Relaxed structures from a DFT study of interstitial O near the interface of amorphous HfO2 on amorphous In3GaZn2O8

They can include metastable forms and reference structures, such as a clean host or a free molecule. Learned potentials proposed many of the starting structures, and made any amorphous part.

A periodic cell (Ga10Hf40In30O161Zn20, charge -2), relaxed in r2SCAN:
261
Lattice="11 0 0 0 11 0 0 0 26.6804" pbc="T T T"
O 4.34 5.732 0.325
In 1.719 9.246 0.256
O 5.036 0.027 0.525
Ga 0.846 4.083 0.739
O 3.469 8.26 0.723
O 10.509 5.394 0.913
In 9.626 1.841 0.954
Zn 5.052 1.891 1.092
O 0.396 7.791 1.126
O 7.002 5.307 1.427
Zn 6.9 7.394 1.413
O 7.404 9.657 1.469
O 8.848 7.347 1.578
In 9.602 9.398 1.789
O 0.581 2.617 1.915
O 0.694 10.221 1.893
In 1.877 0.959 1.986
O 1.936 5.059 1.98
In 4.856 9.517 1.957
In 3.65 6.51 2.1
Zn 7.212 0.436 2.251
In 8.879 5.278 2.348
O 3.56 2.17 2.429
Ga 0.725 6.461 2.404
O 9.223 0.415 2.482
O 6.43 2.299 2.498
Zn 5.92 4.139 2.467
O 5.377 7.618 2.746
O 9.138 3.212 2.764
O 3.117 10.415 2.937
Zn 3.023 3.807 3.316
O 2.108 7.352 3.285
O 4.588 5.038 3.467
O 5.778 10.736 3.524
O 10.495 5.952 3.666
In 1.512 9.258 3.701
Zn 4.224 0.855 3.853
O 10.243 9.111 3.878
Zn 7.735 2.458 3.98
In 10.984 3.399 3.995
O 7.871 5.66 4.231
O 0.674 1.299 4.267
In 9.926 0.146 4.534
In 5.748 6.628 4.664
In 9.22 7.404 4.676
O 1.84 3.993 4.791
O 7.264 8.148 4.851
O 7.994 0.737 4.96
In 6.625 9.996 5.327
O 3.478 1.381 5.489
O 9.778 3.718 5.634
O 7.028 3.142 5.679
O 3.815 6.974 5.656
O 1.803 9.329 5.747
Ga 8.062 4.694 5.859
In 1.52 1.203 6.248
In 2.578 5.335 6.221
O 4.713 9.763 6.298
O 6.29 5.565 6.357
O 10.638 0.092 6.531
O 9.864 8.017 6.541
Ga 3.323 8.527 6.52
Ga 4.236 0.454 6.928
Zn 5.466 3.641 6.883
In 7.593 1.489 7.009
Zn 0.302 9.224 7.017
O 7.427 10.413 7.203
O 5.525 1.637 7.415
O 8.797 5.392 7.427
O 3.795 4.311 7.495
O 0.979 5.625 7.455
In 10.566 4.054 7.673
O 2.687 0.315 7.872
O 0.849 2.329 7.922
Ga 9.094 7.138 7.927
O 9.074 2.415 8.065
Zn 6.317 6.118 8.175
O 2.78 8.155 8.237
In 10.283 0.654 8.581
O 7.476 7.64 8.706
O 6.295 4.145 8.778
O 0.457 9.835 8.883
Zn 1.419 6.797 9.001
In 6.995 9.758 9.109
O 10.357 7.121 9.26
Zn 2.045 2.038 9.43
Zn 5.39 1.383 9.465
In 2.587 9.854 9.516
O 4.949 10.447 9.526
O 7.273 1.317 9.639
In 4.269 4.519 9.565
In 8.011 3.484 9.749
O 9.011 10.146 9.718
O 10.073 4.328 9.777
O 5.232 6.483 9.828
O 3.934 2.505 9.874
O 2.604 5.696 10.227
Ga 10.459 8.904 10.322
O 10.417 1.312 10.524
O 2.283 0.527 10.745
Ga 9.779 6.013 10.74
O 1.255 8.039 10.718
O 7.988 5.356 11.022
In 6.992 7.142 10.967
In 3.739 7.214 11.148
In 8.486 0.725 11.239
O 1.613 3.043 11.236
O 6.577 9.149 11.164
O 9.123 7.786 11.32
O 3.48 9.196 11.472
Ga 5.07 10.182 11.542
In 10.556 3.133 11.646
O 8.463 2.863 11.756
Zn 0.721 0.448 11.858
In 3.586 1.976 11.945
O 5.449 0.919 12.127
O 4.037 4.149 12.066
In 1.987 4.881 12.14
O 10.778 9.761 12.088
O 10.82 5.368 12.158
O 5.462 6.791 12.562
In 1.335 8.454 12.8
Zn 8.085 4.537 12.965
O 8.178 10.823 12.997
O 2.676 6.689 13.108
O 10.825 1.588 13.182
Ga 4.991 5.122 13.271
In 9.024 8.681 13.251
O 2.585 1.111 13.577
O 4.995 9.888 13.59
O 8.574 6.486 13.73
O 6.408 4.112 13.771
Zn 5.771 8.107 13.948
O 1.142 4.08 13.964
O 10.795 7.726 13.994
Hf 6.527 0.118 14.233
Hf 10.663 5.731 14.334
Zn 3.301 10.48 14.348
O 9.354 4.138 14.44
O 7.361 8.981 14.54
Hf 1.183 2.22 14.648
Zn 9.863 0.64 14.663
O 2.309 8.774 14.697
O 4.258 5.234 14.979
O 5.308 1.806 15.09
Hf 3.115 6.949 15.313
O 0.454 10.74 15.327
O 8.162 0.499 15.438
Zn 8.025 6.742 15.499
Hf 5.861 3.786 15.722
O 1.369 6.012 15.733
O 4.881 7.902 15.681
O 10.587 2.243 15.847
O 2.513 2.426 16.192
O 9.902 5.862 16.285
O 3.106 10.737 16.316
O 5.913 10.706 16.255
Hf 9.339 3.729 16.426
O 6.843 5.42 16.396
O 7.502 2.784 16.458
Hf 1.376 9.669 16.626
Hf 4.408 1.16 16.822
O 7.683 7.812 17.095
Hf 5.88 8.848 17.151
Hf 7.814 0.86 17.337
O 4.723 3.339 17.343
O 2.539 7.761 17.314
O 10.81 8.218 17.395
O 0.161 4.08 17.618
Hf 0.593 6.325 17.584
O 9.502 10.619 17.689
Hf 2.048 3.257 17.909
O 8.627 4.569 18.233
O 9.269 2.017 18.286
Hf 7.102 5.93 18.349
O 5.973 1.212 18.353
O 5.327 7.336 18.422
Hf 9.069 8.739 18.354
O 4.527 9.824 18.52
O 7.259 9.937 18.534
O 1.304 10.611 18.48
O 3.387 1.838 18.669
O 2.192 5.143 18.689
O 0.918 2.082 19.132
Hf 10.515 0.507 19.228
Hf 3.598 8.085 19.264
Hf 5.263 2.946 19.429
Hf 10.056 3.631 19.443
O 5.977 4.778 19.395
O 10.681 5.833 19.522
O 8.346 7.133 19.519
O 1.489 7.69 19.773
O 10.024 9.423 20.027
Hf 5.931 10.637 20.018
Hf 2.528 0.612 20.06
O 6.85 2.419 20.524
Hf 1.538 5.752 20.605
O 3.636 6.541 20.619
O 4.548 0.993 20.723
O 9.857 1.894 20.731
O 2.765 9.655 20.725
O 8.753 4.46 20.773
O 0.673 0.135 21.011
O 0.522 3.951 21.037
O 5.158 9.016 20.961
O 4.29 3.645 21.132
Hf 9.309 6.32 21.141
Hf 0.734 9.034 21.187
O 7.388 10.662 21.361
O 2.329 1.874 21.7
O 0.106 6.95 21.906
Hf 7.484 3.468 22.003
Hf 0.359 2.111 22.061
O 8.05 7.6 22.106
Hf 4.402 5.463 22.166
O 6.414 5.195 22.384
O 2.274 5.62 22.517
Hf 4.162 2.116 22.631
Hf 3.932 9.111 22.562
Hf 8.221 9.518 22.651
O 1.978 8.539 22.829
O 10.23 9.387 22.813
O 4.207 0.007 23.12
O 8.85 5.355 23.11
O 6.189 2.344 23.275
O 8.883 2.598 23.301
O 4.799 7.335 23.282
O 4.041 4.037 23.607
O 0.627 0.648 23.733
O 0.438 3.223 23.807
Hf 7.254 6.584 23.797
Hf 1.354 6.841 23.8
O 7.261 8.651 24.256
O 8.611 10.911 24.262
Hf 9.735 4.181 24.533
O 3.217 1.822 24.552
Hf 7.524 1.703 24.695
Hf 10.511 10.238 24.686
O 6.132 0.18 24.939
O 10.932 5.892 24.904
O 3.742 9.185 24.867
O 5.761 5.772 25.006
O 2.803 6.279 25.048
O 0.581 8.489 25.241
Hf 4.124 0.106 25.257
Hf 1.18 1.882 25.27
O 8.068 3.501 25.524
O 8.391 6.295 25.504
Hf 3.874 4.303 25.573
Hf 4.481 7.365 25.577
Hf 7.288 9.876 26.063
O 10.834 0.571 26.2
O 10.618 3.125 26.202
O 9.292 9.148 26.22
O 5.307 3.136 26.34
O 2.184 3.499 26.283
Zn 6.77 4.682 26.308
Hf 10.034 7.105 26.346
O 2.376 0.306 26.505
O 6.035 8.287 26.549
O 7.928 0.955 26.658

A periodic cell (Ga10Hf40In30O161Zn20), relaxed in r2SCAN:
261
Lattice="11 0 0 0 11 0 0 0 26.6804" pbc="T T T"
O 4.353 5.742 0.328
In 1.726 9.25 0.264
O 5.068 0.013 0.51
Ga 0.839 4.085 0.744
O 3.476 8.261 0.722
O 10.507 5.394 0.909
In 9.624 1.837 0.952
Zn 5.065 1.878 1.082
O 0.406 7.784 1.127
O 7.006 5.301 1.423
Zn 6.905 7.386 1.418
O 7.413 9.659 1.477
O 8.852 7.343 1.579
In 9.608 9.392 1.79
O 0.585 2.614 1.915
O 0.694 10.216 1.894
In 1.878 0.955 1.981
O 1.944 5.059 1.973
In 4.864 9.508 1.951
In 3.655 6.509 2.106
Zn 7.215 0.423 2.271
In 8.885 5.263 2.336
O 3.568 2.159 2.414
Ga 0.731 6.455 2.408
O 9.228 0.409 2.477
O 6.427 2.279 2.499
Zn 5.926 4.122 2.454
O 9.142 3.197 2.753
O 5.385 7.611 2.752
O 3.124 10.408 2.92
Zn 3.025 3.801 3.283
O 2.112 7.342 3.296
O 4.597 5.021 3.46
O 5.777 10.714 3.531
O 10.504 5.921 3.664
In 1.526 9.253 3.692
Zn 4.232 0.854 3.828
O 10.256 9.087 3.88
Zn 7.75 2.436 3.959
In 10.988 3.373 3.982
O 7.885 5.623 4.227
O 0.682 1.266 4.257
In 9.932 0.122 4.515
In 5.765 6.588 4.649
In 9.234 7.375 4.663
O 1.844 3.959 4.766
O 7.995 0.698 4.938
O 7.281 8.103 4.864
In 6.631 9.951 5.31
O 3.482 1.34 5.48
O 9.777 3.642 5.633
O 7.039 3.103 5.66
O 3.826 6.918 5.651
O 1.845 9.327 5.744
Ga 8.08 4.655 5.845
In 1.526 1.129 6.226
In 2.58 5.285 6.19
O 6.31 5.526 6.347
O 4.74 9.712 6.323
O 10.641 0.028 6.515
O 9.916 7.925 6.539
Ga 3.346 8.474 6.503
Zn 5.488 3.599 6.822
Ga 4.247 0.415 6.896
In 7.609 1.442 6.957
Zn 0.324 9.166 6.974
O 7.454 10.365 7.19
O 5.547 1.581 7.412
O 3.802 4.216 7.437
O 8.819 5.318 7.43
O 1.01 5.511 7.485
In 10.559 3.965 7.665
O 2.721 0.288 7.892
O 0.83 2.24 7.909
Ga 9.156 7.052 7.928
O 9.058 2.324 8.088
Zn 6.368 6.097 8.149
O 2.812 8.073 8.224
In 10.291 0.565 8.561
O 6.336 4.099 8.74
O 7.553 7.575 8.726
O 0.486 9.751 8.852
Zn 1.474 6.699 8.988
In 7.011 9.688 9.073
Zn 2.113 1.933 9.331
O 10.406 7.008 9.286
Zn 5.38 1.319 9.427
In 4.317 4.471 9.459
In 2.635 9.756 9.504
O 4.949 10.373 9.585
O 7.254 1.194 9.692
O 9.044 10.021 9.719
In 7.976 3.361 9.756
O 10.019 4.232 9.793
O 5.281 6.506 9.778
O 3.943 2.447 9.9
Ga 10.505 8.786 10.243
O 2.664 5.605 10.256
O 10.392 1.184 10.52
O 2.252 0.413 10.707
O 1.342 7.997 10.679
Ga 9.787 5.896 10.778
In 7.019 7.091 10.972
In 3.796 7.146 11.142
In 8.482 0.543 11.245
O 1.624 2.941 11.178
O 7.99 5.264 11.166
O 6.687 9.136 11.158
O 9.162 7.655 11.338
In 10.573 3.014 11.575
O 4.865 4.419 11.615
O 3.55 9.13 11.585
Ga 5.157 10.101 11.559
Zn 0.716 0.369 11.848
O 8.459 2.682 11.764
In 3.492 1.754 11.895
In 1.992 4.764 12.104
O 10.82 9.66 12.066
O 5.427 0.869 12.212
O 10.851 5.221 12.179
O 3.902 3.782 12.591
O 5.47 6.906 12.585
In 1.381 8.321 12.758
Zn 8.056 4.205 12.901
O 2.652 6.56 13.136
In 9.165 8.79 13.111
O 8.1 10.713 13.076
O 10.793 1.506 13.154
Ga 5.13 5.25 13.329
O 2.549 0.92 13.573
O 5.203 9.88 13.688
O 6.457 4.156 13.89
O 10.751 7.484 13.856
O 1.21 3.913 13.971
O 7.771 7.755 14.147
Zn 5.93 8.128 14.055
Hf 6.352 0.446 14.23
O 9.206 4.583 14.425
Hf 10.976 5.577 14.389
Zn 3.378 10.341 14.356
Zn 9.748 0.7 14.659
Hf 1.156 2.012 14.696
O 2.244 8.745 14.662
O 4.359 5.361 15.028
O 5.203 1.947 15.116
O 8.056 0.479 15.42
Hf 3.151 7.012 15.377
O 0.449 10.919 15.387
Zn 8.301 6.717 15.613
O 10.416 2.406 15.677
O 4.901 8.016 15.705
Hf 5.806 3.913 15.817
O 1.503 5.917 15.833
O 2.447 2.355 16.226
O 5.842 10.768 16.186
O 10.013 5.957 16.265
O 3.101 10.708 16.299
O 7.469 2.834 16.428
Hf 9.26 3.862 16.44
O 6.938 5.478 16.417
Hf 1.345 9.741 16.683
Hf 4.325 1.197 16.855
O 7.648 7.959 17.082
Hf 5.824 8.956 17.234
Hf 7.789 0.942 17.345
O 2.509 7.833 17.3
O 4.59 3.436 17.367
O 10.803 8.292 17.389
O 0.158 4.118 17.589
Hf 0.657 6.416 17.661
O 9.484 10.701 17.674
Hf 2.049 3.324 17.908
O 8.646 4.673 18.223
O 5.933 1.294 18.317
O 9.25 2.1 18.258
Hf 7.087 6.036 18.374
Hf 9.052 8.825 18.353
O 5.312 7.405 18.454
O 4.494 9.925 18.543
O 7.232 10.056 18.546
O 1.286 10.678 18.482
O 3.359 1.866 18.679
O 2.195 5.194 18.726
O 0.904 2.154 19.131
Hf 10.491 0.583 19.238
O 5.986 4.814 19.35
Hf 10.069 3.696 19.437
Hf 3.603 8.165 19.376
Hf 5.228 3.006 19.45
O 10.692 5.881 19.511
O 8.36 7.206 19.512
O 1.492 7.733 19.754
O 10.014 9.504 20.016
Hf 2.502 0.68 20.104
Hf 5.911 10.728 20.059
O 6.824 2.433 20.505
Hf 1.538 5.791 20.647
O 4.517 1.059 20.739
O 9.828 1.959 20.714
O 8.721 4.51 20.735
O 3.632 6.599 20.667
O 2.725 9.717 20.746
O 5.099 9.063 20.928
O 0.639 0.196 21.016
O 4.277 3.703 21.14
O 0.492 4.007 21.052
Hf 9.307 6.353 21.153
Hf 0.708 9.085 21.203
O 7.342 10.683 21.409
O 2.299 1.937 21.726
O 0.11 6.989 21.893
Hf 7.498 3.48 21.989
Hf 0.316 2.156 22.091
O 8.038 7.619 22.101
Hf 4.406 5.503 22.219
O 6.42 5.203 22.383
O 2.268 5.644 22.543
Hf 3.913 9.142 22.598
Hf 4.15 2.161 22.657
Hf 8.214 9.533 22.673
O 1.969 8.571 22.832
O 10.229 9.405 22.807
O 4.192 0.042 23.119
O 8.867 5.374 23.089
O 6.193 2.366 23.254
O 8.905 2.615 23.278
O 4.81 7.372 23.281
O 4.042 4.062 23.627
O 0.608 0.678 23.732
O 0.443 3.259 23.822
Hf 7.267 6.59 23.805
Hf 1.356 6.872 23.831
O 7.277 8.653 24.271
O 8.621 10.925 24.26
Hf 9.731 4.21 24.547
O 3.218 1.847 24.564
Hf 7.528 1.709 24.679
Hf 10.513 10.254 24.699
O 6.136 0.192 24.919
O 10.937 5.911 24.91
O 3.753 9.204 24.861
O 5.764 5.792 24.999
O 2.808 6.306 25.058
O 0.587 8.506 25.245
Hf 4.129 0.126 25.262
Hf 1.178 1.898 25.275
O 8.053 3.51 25.496
O 8.408 6.268 25.496
Hf 3.866 4.314 25.598
Hf 4.493 7.381 25.59
Hf 7.283 9.897 26.079
O 10.845 0.573 26.208
O 10.605 3.127 26.202
O 9.291 9.154 26.221
O 5.301 3.143 26.347
O 2.176 3.51 26.288
Zn 6.764 4.684 26.303
Hf 10.034 7.116 26.357
O 2.386 0.312 26.507
O 7.929 0.965 26.642
O 6.043 8.294 26.561

A periodic cell (Ga10Hf40In30O161Zn20), relaxed in r2SCAN:
261
Lattice="11 0 0 0 11 0 0 0 26.6804" pbc="T T T"
O 4.349 5.724 0.328
In 1.73 9.243 0.269
O 5.07 10.991 0.516
Ga 0.842 4.073 0.74
O 3.478 8.249 0.731
O 10.514 5.385 0.91
In 9.627 1.824 0.952
Zn 5.08 1.863 1.071
O 0.407 7.776 1.127
O 7 5.288 1.435
Zn 6.912 7.386 1.428
O 7.427 9.641 1.482
O 8.86 7.332 1.589
In 9.631 9.38 1.8
O 0.586 2.604 1.912
O 0.72 10.193 1.921
In 1.879 0.941 2.009
O 1.945 5.035 1.987
In 4.867 9.495 1.968
In 3.667 6.489 2.11
Zn 7.232 0.401 2.284
In 8.886 5.255 2.333
O 3.575 2.149 2.4
Ga 0.74 6.447 2.404
O 9.247 0.395 2.485
O 6.419 2.257 2.518
Zn 5.934 4.106 2.479
O 9.141 3.188 2.753
O 5.391 7.596 2.764
O 3.142 10.399 2.958
Zn 3.03 3.779 3.29
O 2.127 7.318 3.301
O 4.597 5.009 3.48
O 5.806 10.692 3.548
O 10.52 5.9 3.664
In 1.568 9.227 3.744
Zn 4.281 0.866 3.809
O 10.291 9.079 3.897
Zn 7.763 2.414 3.964
In 10.992 3.392 3.969
O 0.708 1.275 4.247
O 7.899 5.622 4.226
In 9.972 0.118 4.527
In 5.782 6.581 4.665
In 9.255 7.367 4.669
O 1.867 3.889 4.803
O 7.298 8.093 4.874
O 8.033 0.682 4.951
In 6.663 9.941 5.339
O 3.528 1.37 5.454
O 9.8 3.658 5.633
O 7.063 3.088 5.662
O 3.87 6.905 5.719
Ga 8.092 4.647 5.84
O 1.876 9.201 5.808
In 1.566 1.278 6.212
In 2.634 5.248 6.192
O 6.324 5.494 6.35
O 4.76 9.709 6.341
O 10.714 0.079 6.529
O 9.897 7.988 6.537
Ga 3.401 8.448 6.595
Zn 5.504 3.586 6.85
Ga 4.274 0.428 6.865
In 7.646 1.439 6.967
Zn 0.325 9.206 6.98
O 7.483 10.367 7.217
O 5.582 1.574 7.403
O 8.823 5.354 7.418
O 1.015 5.567 7.399
O 3.819 4.203 7.485
In 10.576 4.015 7.659
O 2.736 0.34 7.836
O 0.873 2.318 7.919
Ga 9.142 7.098 7.917
O 9.096 2.345 8.079
Zn 6.448 6.04 8.162
O 2.961 8.099 8.395
In 10.341 0.61 8.578
O 7.547 7.588 8.732
O 6.357 4.056 8.767
Zn 1.427 6.693 8.936
O 0.547 9.768 8.875
In 7.067 9.692 9.116
O 10.438 7.04 9.229
Zn 5.437 1.344 9.413
Zn 2.093 2.074 9.4
In 4.35 4.454 9.534
In 2.671 9.948 9.469
O 4.989 10.411 9.575
O 7.303 1.225 9.719
O 9.091 10.079 9.731
In 8.05 3.377 9.759
O 10.098 4.26 9.78
O 5.319 6.407 9.773
O 3.993 2.456 9.888
O 2.658 5.622 10.159
Ga 10.552 8.81 10.248
O 10.449 1.262 10.528
O 2.305 0.541 10.723
Ga 9.814 5.937 10.736
In 3.7 7.355 10.692
O 1.345 7.903 10.752
O 8.02 5.26 11.022
In 6.971 7.05 11.059
O 1.636 3.01 11.199
O 6.619 9.084 11.17
In 8.559 0.627 11.273
O 9.227 7.726 11.252
O 3.515 9.208 11.532
Ga 5.137 10.156 11.55
In 10.598 3.082 11.663
O 8.495 2.754 11.805
Zn 0.779 0.42 11.86
In 3.565 1.958 11.945
O 10.865 9.708 12.049
O 4.02 4.088 12.087
In 2.026 4.857 12.067
O 5.439 0.911 12.222
O 10.848 5.282 12.168
O 5.028 6.834 12.473
In 1.32 8.33 12.813
Zn 8.065 4.374 12.915
In 9.131 8.814 13.023
O 8.06 10.663 13.019
O 7.669 6.623 13.127
O 10.781 1.491 13.173
Ga 4.969 5.139 13.221
O 2.149 6.457 13.473
O 2.585 0.997 13.552
O 6.366 4.087 13.736
O 5.165 9.887 13.661
O 1.178 3.887 13.931
O 10.589 7.581 13.939
Zn 5.593 8.027 13.898
O 7.575 7.754 14.126
Hf 6.344 0.435 14.21
Zn 3.34 10.384 14.348
O 9.298 4.559 14.418
Hf 0.057 5.645 14.377
Zn 9.779 0.687 14.713
Hf 1.167 2.035 14.689
O 2.251 8.759 14.688
O 4.311 5.312 14.976
O 5.187 1.938 15.067
O 8.059 0.421 15.387
Hf 3.079 6.941 15.392
O 0.471 10.899 15.37
Zn 8.331 6.714 15.631
O 10.44 2.367 15.727
Hf 5.827 3.909 15.722
O 4.849 7.974 15.677
O 1.499 5.809 15.963
O 2.459 2.404 16.221
O 5.828 10.773 16.166
O 7.495 2.812 16.339
O 10.023 5.976 16.263
O 3.093 10.745 16.3
Hf 9.282 3.859 16.405
O 6.934 5.479 16.35
Hf 1.354 9.735 16.677
Hf 4.326 1.239 16.834
O 7.634 7.985 17.005
Hf 5.782 8.945 17.186
Hf 7.773 0.931 17.313
O 4.697 3.411 17.321
O 2.475 7.826 17.309
O 10.781 8.304 17.393
O 0.096 4.105 17.625
Hf 0.624 6.439 17.711
O 9.463 10.696 17.659
Hf 1.975 3.328 17.909
O 8.599 4.651 18.192
O 5.928 1.281 18.307
O 9.198 2.075 18.282
Hf 7.054 6.015 18.338
Hf 9.017 8.824 18.337
O 5.293 7.392 18.417
O 4.473 9.9 18.525
O 7.204 10.033 18.517
O 1.27 10.675 18.478
O 3.345 1.913 18.672
O 2.168 5.165 18.759
O 0.87 2.132 19.13
Hf 10.46 0.567 19.24
Hf 5.223 3.006 19.429
Hf 10.007 3.677 19.441
O 5.96 4.829 19.356
Hf 3.586 8.146 19.366
O 10.652 5.871 19.524
O 8.319 7.192 19.474
O 1.46 7.707 19.743
O 9.989 9.488 20.005
Hf 5.889 10.703 20.033
Hf 2.484 0.675 20.075
O 6.806 2.436 20.502
O 4.499 1.037 20.717
O 9.801 1.94 20.725
O 8.676 4.515 20.729
Hf 1.506 5.769 20.664
O 3.608 6.59 20.669
O 2.703 9.703 20.727
O 5.076 9.039 20.91
O 0.624 0.182 21.009
O 4.274 3.689 21.136
O 0.455 3.99 21.051
Hf 9.274 6.355 21.142
Hf 0.689 9.073 21.195
O 7.317 10.663 21.391
O 2.286 1.923 21.71
O 0.084 6.979 21.895
Hf 7.473 3.47 21.994
Hf 0.304 2.14 22.085
O 8.011 7.621 22.09
Hf 4.392 5.487 22.21
O 6.404 5.196 22.39
O 2.252 5.628 22.549
Hf 4.138 2.142 22.642
Hf 3.9 9.126 22.585
Hf 8.196 9.533 22.671
O 1.954 8.559 22.821
O 10.212 9.4 22.802
O 4.189 0.023 23.112
O 8.856 5.373 23.087
O 6.178 2.35 23.256
O 8.885 2.611 23.283
O 4.798 7.362 23.278
O 4.029 4.047 23.62
O 0.599 0.664 23.732
O 0.43 3.241 23.819
Hf 7.255 6.585 23.805
Hf 1.348 6.865 23.835
O 7.269 8.647 24.272
O 8.61 10.921 24.263
Hf 9.723 4.199 24.541
O 3.208 1.827 24.553
Hf 7.513 1.705 24.689
Hf 10.503 10.242 24.697
O 6.129 0.182 24.926
O 10.929 5.901 24.909
O 3.74 9.191 24.862
O 5.757 5.783 25
O 2.801 6.299 25.061
O 0.583 8.496 25.245
Hf 4.123 0.111 25.259
Hf 1.174 1.883 25.274
O 8.05 3.506 25.504
O 8.399 6.266 25.501
Hf 3.869 4.3 25.592
Hf 4.487 7.373 25.593
Hf 7.279 9.886 26.086
O 10.844 0.555 26.212
O 10.602 3.115 26.2
O 9.288 9.143 26.223
O 5.306 3.123 26.331
O 2.175 3.502 26.279
Zn 6.761 4.684 26.31
Hf 10.03 7.106 26.355
O 2.388 0.303 26.514
O 6.042 8.279 26.566
O 7.923 0.957 26.652
